Relaxed structures: I4/mmm In(101) on R-3m Bi2Te3(0001)

7 cells of In(101) on 4 of Bi2Te3(0001), with [12-1] along [1-210]; the film is strained by +0.4% and −0.2% in the plane and +0.0% along its normal. The learned potential PET-MAD placed the film on the substrate, for up to three pairs of terminations. DFT then relaxed up to 6 Å on each side of the interface, with the rest of the substrate held and the rest of the film rigid, and the same atoms of each slab alone.

The strained slab of I4/mmm In(101) alone (In35), relaxed in r2SCAN+rVV10:
35
Lattice="8.7864 0 0 -4.3932 7.6092 0 0 0 24" pbc="T T F"
In 2.103 0.376 6.685
In 7.751 1.463 6.687
In 4.612 2.55 6.684
In 1.475 3.637 6.686
In -1.663 4.723 6.684
In 3.987 5.812 6.684
In 0.848 6.898 6.685
In 0.078 0.133 9.354
In 5.726 1.221 9.353
In 2.588 2.306 9.354
In -0.55 3.395 9.354
In 5.098 4.481 9.353
In 1.962 5.569 9.354
In -1.178 6.654 9.353
In 3.797 0.936 11.989
In 0.659 2.023 11.989
In 6.308 3.111 11.989
In 3.17 4.197 11.989
In 0.032 5.285 11.989
In -3.106 6.372 11.989
In 2.542 7.459 11.989
In 1.901 0.583 14.616
In 7.55 1.67 14.616
In 4.412 2.757 14.616
In 1.274 3.845 14.616
In -1.864 4.931 14.616
In 3.784 6.019 14.616
In 0.646 7.106 14.616
In 0.01 0.238 17.319
In 5.658 1.325 17.319
In 2.52 2.412 17.319
In -0.618 3.499 17.319
In 5.031 4.587 17.319
In 1.893 5.673 17.319
In -1.245 6.761 17.319
